Relaxed structures: F-43m ZnTe(110) on R-3m RbTmS2(10-14)

4 cells of ZnTe(110) on 3 of RbTmS2(10-14), with [1-10] along [20-2-1]; the film is strained by +3.3% and −1.8% in the plane and +0.1% along its normal. The learned potential PET-MAD placed the film on the substrate, for up to three pairs of terminations. DFT then relaxed up to 6 Å on each side of the interface, with the rest of the substrate held and the rest of the film rigid, and the same atoms of each slab alone.

The interface (21 Rb, 42 S, 36 Te, 21 Tm and 36 Zn atoms), relaxed in r2SCAN+rVV10:
156
Lattice="0 8.8867 0 -11.9452 0 0 0 0 51.84" pbc="T T F"
S -9.953 0.661 6.646
S -5.971 0.661 6.646
S -1.99 0.661 6.646
Rb -11.94 6.9 6.589
Rb -7.958 6.9 6.589
Rb -3.977 6.9 6.589
Tm -7.963 2.396 7.093
Tm -3.982 2.396 7.093
Tm 0 2.396 7.093
S -9.954 4.309 7.08
S -5.973 4.309 7.08
S -1.991 4.309 7.08
S -7.964 2.485 9.741
S -3.982 2.485 9.741
S 0 2.485 9.741
Tm -9.955 4.403 9.847
Tm -5.973 4.403 9.847
Tm -1.992 4.403 9.847
Rb -9.952 8.766 9.84
Rb -5.971 8.766 9.84
Rb -1.989 8.766 9.84
S -7.964 6.242 10.057
S -3.982 6.242 10.057
S -0.001 6.242 10.057
S -9.954 4.356 12.633
S -5.973 4.356 12.633
S -1.991 4.356 12.633
Rb -7.963 1.751 12.864
Rb -3.982 1.751 12.864
Rb 0 1.751 12.864
Tm -7.963 6.194 12.864
Tm -3.982 6.194 12.864
Tm 0 6.194 12.864
S -9.954 8.032 13.096
S -5.973 8.032 13.096
S -1.991 8.032 13.096
S -7.963 6.14 15.584
S -3.982 6.14 15.584
S 0 6.14 15.584
Rb -9.954 3.535 15.815
Rb -5.973 3.535 15.815
Rb -1.991 3.535 15.815
Tm -9.954 7.978 15.815
Tm -5.973 7.978 15.815
Tm -1.991 7.978 15.815
S -7.963 0.929 16.047
S -3.982 0.929 16.047
S 0 0.929 16.047
S -9.954 7.924 18.535
S -5.973 7.924 18.535
S -1.991 7.924 18.535
Tm -7.963 0.875 18.766
Tm -3.982 0.875 18.766
Tm 0 0.875 18.766
Rb -7.963 5.319 18.766
Rb -3.982 5.319 18.766
Rb 0 5.319 18.766
S -9.954 2.713 18.998
S -5.973 2.713 18.998
S -1.991 2.713 18.998
S -11.926 0.845 21.477
S -7.981 0.843 21.498
S -3.987 0.845 21.489
Tm -5.976 2.637 21.736
Tm -1.99 2.634 21.694
Tm -9.955 2.693 21.745
Rb -2.023 7.156 21.709
Rb -9.972 7.137 21.808
S -11.94 4.523 21.943
S -4.004 4.514 21.856
Rb -5.923 7.194 21.876
S -7.958 4.562 22.062
S -5.928 2.625 24.44
S -2.039 2.592 24.371
Tm -3.916 4.472 24.435
S -9.979 2.662 24.463
Rb -11.937 0.036 24.606
Tm -0.123 4.45 24.618
Rb -8.043 0.054 24.703
Tm -7.951 4.372 24.734
S -2.027 6.246 24.758
S -5.858 6.229 25.129
S -10.032 6.158 25.444
Rb -3.846 0.077 25.595
Zn -5.835 6.284 27.522
Zn -11.087 6.3 27.57
Te -0.736 4.106 27.737
Te -7.155 4.019 27.823
Te -0.801 8.48 27.826
Te -7.021 8.617 27.903
Zn -11.638 1.847 28.392
Zn -5.817 1.921 28.45
Te -3.97 6.32 29.681
Zn -2.354 4.242 29.844
Te -3.733 1.911 29.939
Zn -2.375 8.433 29.912
Te -9.847 6.361 29.955
Te -9.77 1.882 30.149
Zn -8.428 4.173 30.102
Zn -8.358 8.514 30.133
Zn -5.287 6.331 32.022
Zn -5.325 1.91 32.096
Te -6.785 4.13 32.141
Te -0.912 4.146 32.084
Zn -11.369 6.346 32.111
Te -0.914 8.545 32.116
Zn -11.429 1.904 32.176
Te -6.754 8.554 32.181
Te -9.825 1.9 34.267
Te -3.852 1.9 34.267
Zn -8.36 4.12 34.268
Zn -2.388 4.12 34.268
Te -9.825 6.343 34.267
Te -3.852 6.343 34.267
Zn -8.36 8.564 34.268
Zn -2.388 8.564 34.268
Zn -11.347 1.899 36.423
Zn -5.374 1.899 36.423
Te -6.839 4.122 36.422
Te -0.866 4.122 36.422
Zn -11.347 6.342 36.423
Zn -5.374 6.342 36.423
Te -6.839 8.565 36.422
Te -0.866 8.565 36.422
Te -9.825 1.9 38.577
Te -3.852 1.9 38.577
Zn -8.36 4.12 38.578
Zn -2.388 4.12 38.578
Te -9.825 6.343 38.577
Te -3.852 6.343 38.577
Zn -8.36 8.564 38.578
Zn -2.388 8.564 38.578
Zn -11.357 1.904 40.705
Zn -5.385 1.904 40.705
Te -6.854 4.127 40.745
Te -0.881 4.127 40.745
Zn -11.357 6.347 40.705
Zn -5.385 6.347 40.705
Te -6.854 8.57 40.745
Te -0.881 8.57 40.745
Te -9.822 1.912 42.856
Te -3.849 1.912 42.856
Zn -8.349 4.133 42.949
Zn -2.377 4.133 42.949
Te -9.822 6.355 42.856
Te -3.849 6.355 42.856
Zn -8.349 8.576 42.949
Zn -2.377 8.576 42.949
Zn -11.815 1.912 44.511
Zn -5.843 1.912 44.511
Zn -11.815 6.356 44.511
Zn -5.843 6.356 44.511
Te -7.011 4.134 45.211
Te -1.039 4.134 45.211
Te -7.011 8.578 45.211
Te -1.039 8.578 45.211

The strained slab of F-43m ZnTe(110) alone (36 Te and 36 Zn atoms), relaxed in r2SCAN+rVV10:
72
Lattice="0 8.8867 0 -11.9452 0 0 0 0 30.72" pbc="T T F"
Te -7.018 4.145 6.572
Te -1.045 4.146 6.572
Te -7.019 8.59 6.572
Te -1.047 8.59 6.571
Zn -11.825 1.923 7.271
Zn -5.852 1.923 7.273
Zn -11.825 6.368 7.273
Zn -5.852 6.368 7.271
Zn -8.358 4.144 8.834
Zn -2.385 4.145 8.835
Zn -8.358 8.587 8.834
Zn -2.386 8.588 8.834
Te -9.831 1.923 8.928
Te -3.858 1.924 8.929
Te -9.832 6.366 8.928
Te -3.859 6.367 8.928
Te -6.865 4.138 11.038
Te -0.889 4.138 11.038
Te -6.864 8.582 11.037
Te -0.892 8.582 11.037
Zn -11.368 1.915 11.078
Zn -5.396 1.916 11.078
Zn -11.368 6.359 11.078
Zn -5.396 6.359 11.078
Te -9.832 1.912 13.205
Te -3.86 1.912 13.205
Zn -8.368 4.133 13.205
Zn -2.395 4.133 13.205
Te -9.832 6.355 13.205
Te -3.86 6.355 13.205
Zn -8.368 8.576 13.205
Zn -2.395 8.576 13.205
Zn -11.354 1.911 15.36
Zn -5.382 1.911 15.36
Te -6.846 4.133 15.36
Te -0.874 4.133 15.36
Zn -11.354 6.354 15.36
Zn -5.382 6.354 15.36
Te -6.846 8.577 15.36
Te -0.874 8.577 15.36
Te -9.832 1.912 17.514
Te -3.86 1.912 17.514
Zn -8.368 4.133 17.515
Zn -2.395 4.133 17.515
Te -9.832 6.355 17.514
Te -3.86 6.355 17.514
Zn -8.368 8.576 17.515
Zn -2.395 8.576 17.515
Zn -11.365 1.916 19.642
Zn -5.392 1.916 19.642
Zn -11.365 6.359 19.642
Zn -5.392 6.359 19.642
Te -6.862 4.139 19.683
Te -0.889 4.139 19.683
Te -6.862 8.582 19.683
Te -0.889 8.582 19.683
Te -9.829 1.924 21.794
Te -3.857 1.924 21.794
Te -9.829 6.367 21.794
Te -3.857 6.367 21.794
Zn -8.357 4.145 21.886
Zn -2.385 4.145 21.886
Zn -8.357 8.588 21.886
Zn -2.385 8.588 21.886
Zn -11.823 1.924 23.448
Zn -5.85 1.924 23.448
Zn -11.823 6.367 23.448
Zn -5.85 6.367 23.448
Te -7.019 4.146 24.149
Te -1.046 4.146 24.149
Te -7.019 8.59 24.149
Te -1.046 8.59 24.149
